Relaxed structures: C2/c Ta2O5(100) on P-31m BaSb2O6(11-20)

2 cells of Ta2O5(100) on 1 of BaSb2O6(11-20), with [001] along [0001]; the film is strained by +4.5% and −4.9% in the plane and +0.2% along its normal. The learned potential PET-MAD placed the film on the substrate, for up to three pairs of terminations. DFT then relaxed up to 6 Å on each side of the interface, with the rest of the substrate held and the rest of the film rigid, and the same atoms of each slab alone.

The interface (7 Ba, 102 O, 14 Sb and 24 Ta atoms), relaxed in r2SCAN+rVV10:
147
Lattice="5.7583 0 0 0 9.2031 0 0 0 50.4" pbc="T T F"
O 3.975 1.765 6.656
O 3.968 7.436 6.653
O 4.524 4.601 7.473
Ba 5.619 9.2 7.681
Sb 3.295 3.063 7.782
Sb 3.294 6.137 7.782
O 2.006 4.6 7.854
O 1.864 1.932 8.72
O 1.864 7.271 8.719
O 4.148 2.797 9.529
O 4.148 6.406 9.527
O 3.994 0 9.775
Ba 0.183 4.601 10.201
Sb 2.878 1.539 10.411
Sb 2.878 7.663 10.41
O 1.72 -0.001 10.948
O 1.754 2.828 11.434
O 1.754 6.376 11.434
O 4 1.768 12.054
O 4 7.435 12.054
O 4 4.602 12.461
Ba 0 0 13.075
Sb 2.879 3.068 13.075
Sb 2.879 6.135 13.075
O 1.758 4.602 13.69
O 1.758 1.768 14.096
O 1.758 7.435 14.096
O 4 2.833 14.711
O 4 6.37 14.711
O 4 0 15.117
Sb 2.879 1.534 15.732
Ba 0 4.602 15.732
Sb 2.879 7.669 15.732
O 1.758 0 16.347
O 1.758 2.833 16.753
O 1.758 6.37 16.753
O 4 1.768 17.368
O 4 7.435 17.368
O 4 4.602 17.774
Ba 0 0 18.389
Sb 2.879 3.068 18.389
Sb 2.879 6.135 18.389
O 1.758 4.602 19.004
O 1.849 7.559 19.296
O 1.799 1.738 19.392
O 3.998 6.394 20.036
O 3.967 2.849 20.072
O 4.087 0.06 20.614
Sb 2.874 7.725 20.981
Sb 2.844 1.571 21.096
Ba 5.622 4.533 21.186
O 1.727 0.006 21.577
O 1.53 6.482 21.768
O 1.554 2.682 22.049
O 3.744 7.367 22.751
O 3.809 1.866 22.868
O 3.666 4.623 23.108
Sb 2.396 6.057 23.445
Ba 5.695 0.01 23.495
Sb 2.497 3.092 23.793
O 1.17 4.575 23.774
O 1.485 7.189 24.623
O 1.55 1.792 24.867
O 3.114 3.731 25.57
O 5.492 8.461 25.966
O 0.036 3.555 26.299
O 2.729 8.579 26.43
Ta 1.377 7.223 26.683
Ta 1.468 2.403 26.848
O 5.495 6.066 26.817
Ta 4.327 4.636 26.863
O 2.665 5.879 26.867
Ta 4.303 0.136 27.154
O 3.357 1.785 27.185
O 0.347 1.126 27.424
O 1.449 3.278 28.64
O 1.241 7.756 28.554
O 4.224 4.134 28.655
O 4.239 8.536 28.827
O 2.356 1.123 29.985
O 5.242 1.652 29.976
O 2.403 5.785 29.993
O 5.28 6.213 30.018
Ta 1.05 2.587 30.345
Ta 3.921 4.85 30.423
Ta 1.047 7.189 30.35
Ta 3.907 0.268 30.479
O 2.879 3.388 31.242
O 0.005 3.998 31.246
O 0.009 8.614 31.247
O 2.857 8.004 31.268
O 4.029 1.091 32.319
O 1.159 1.722 32.314
O 4.029 5.693 32.319
O 1.159 6.324 32.314
Ta 0.135 0.258 33.156
Ta 3.003 2.535 33.163
Ta 0.135 4.86 33.156
Ta 3.003 7.137 33.163
O 4.555 3.449 33.561
O 1.682 3.972 33.568
O 4.555 8.05 33.561
O 1.682 8.574 33.568
O 5.531 0.996 34.889
O 2.612 1.819 34.892
O 5.531 5.598 34.889
O 2.612 6.421 34.892
O 0.694 3.446 36.212
O 3.577 3.972 36.221
O 0.694 8.047 36.212
O 3.577 8.574 36.221
Ta 5.132 0.28 36.615
Ta 2.241 2.559 36.622
Ta 5.132 4.881 36.615
Ta 2.241 7.16 36.622
O 1.22 1.095 37.464
O 4.11 1.728 37.462
O 1.22 5.696 37.464
O 4.11 6.33 37.462
O 2.373 3.392 38.528
O 5.261 4.023 38.524
O 2.373 7.993 38.528
O 5.261 8.625 38.524
Ta 1.353 0.247 39.372
Ta 4.235 2.57 39.367
Ta 1.353 4.848 39.372
Ta 4.235 7.172 39.367
O 2.882 1.173 39.783
O 0.003 1.646 39.792
O 2.882 5.774 39.783
O 0.003 6.247 39.792
O 3.912 3.339 41.092
O 1.033 4.083 41.095
O 3.912 7.94 41.092
O 1.033 8.684 41.095
O 5.203 1.337 42.734
O 2.324 1.487 42.734
O 5.203 5.938 42.734
O 2.324 6.088 42.734
Ta 0.966 0.111 42.873
Ta 3.844 2.707 42.869
Ta 0.966 4.712 42.873
Ta 3.844 7.309 42.869
O 5.336 3.641 43.727
O 2.459 3.785 43.727
O 5.336 8.242 43.727
O 2.459 8.387 43.727

The strained slab of C2/c Ta2O5(100) alone (60 O and 24 Ta atoms), relaxed in r2SCAN+rVV10:
84
Lattice="5.7583 0 0 0 9.2031 0 0 0 30.72" pbc="T T F"
O 5.635 3.606 6.53
O 2.756 3.801 6.532
O 5.635 8.207 6.532
O 2.756 8.401 6.529
Ta 4.287 0.103 7.381
Ta 1.408 2.702 7.379
Ta 4.288 4.705 7.382
Ta 1.409 7.303 7.38
O 0.043 1.317 7.543
O 2.923 1.489 7.542
O 0.048 5.915 7.543
O 2.927 6.092 7.544
O 1.331 3.343 9.151
O 4.21 4.064 9.154
O 1.331 7.945 9.151
O 4.21 8.666 9.154
O 2.384 1.176 10.462
O 5.263 1.628 10.467
O 2.384 5.777 10.462
O 5.262 6.23 10.467
Ta 3.911 0.236 10.877
Ta 1.035 2.566 10.873
Ta 3.911 4.838 10.877
Ta 1.035 7.167 10.873
O 2.866 3.404 11.73
O 5.749 4.004 11.727
O 2.866 8.005 11.73
O 5.749 8.605 11.727
O 4.022 1.087 12.791
O 1.152 1.718 12.787
O 4.022 5.689 12.791
O 1.152 6.32 12.787
Ta 0.128 0.255 13.628
Ta 2.996 2.531 13.635
Ta 0.128 4.856 13.628
Ta 2.996 7.133 13.635
O 4.548 3.445 14.033
O 1.675 3.968 14.04
O 4.548 8.046 14.033
O 1.675 8.57 14.04
O 5.524 0.992 15.362
O 2.605 1.816 15.364
O 5.524 5.594 15.362
O 2.605 6.417 15.364
O 0.688 3.442 16.685
O 3.571 3.968 16.693
O 0.688 8.043 16.685
O 3.571 8.57 16.693
Ta 5.125 0.276 17.088
Ta 2.234 2.555 17.094
Ta 5.125 4.877 17.088
Ta 2.234 7.156 17.094
O 1.213 1.091 17.936
O 4.103 1.725 17.934
O 1.213 5.692 17.936
O 4.103 6.326 17.934
O 2.366 3.388 19
O 5.254 4.019 18.996
O 2.366 7.99 19
O 5.254 8.621 18.996
Ta 1.346 0.243 19.844
Ta 4.228 2.566 19.84
Ta 1.346 4.845 19.844
Ta 4.228 7.168 19.84
O 2.875 1.169 20.255
O 5.754 1.642 20.264
O 2.875 5.77 20.255
O 5.754 6.244 20.264
O 3.905 3.335 21.564
O 1.026 4.079 21.567
O 3.905 7.936 21.564
O 1.026 8.68 21.567
O 5.196 1.333 23.206
O 2.317 1.483 23.206
O 5.196 5.934 23.206
O 2.317 6.084 23.206
Ta 0.959 0.107 23.345
Ta 3.837 2.703 23.341
Ta 0.959 4.708 23.345
Ta 3.837 7.305 23.341
O 5.329 3.637 24.199
O 2.452 3.781 24.199
O 5.329 8.239 24.199
O 2.452 8.383 24.199
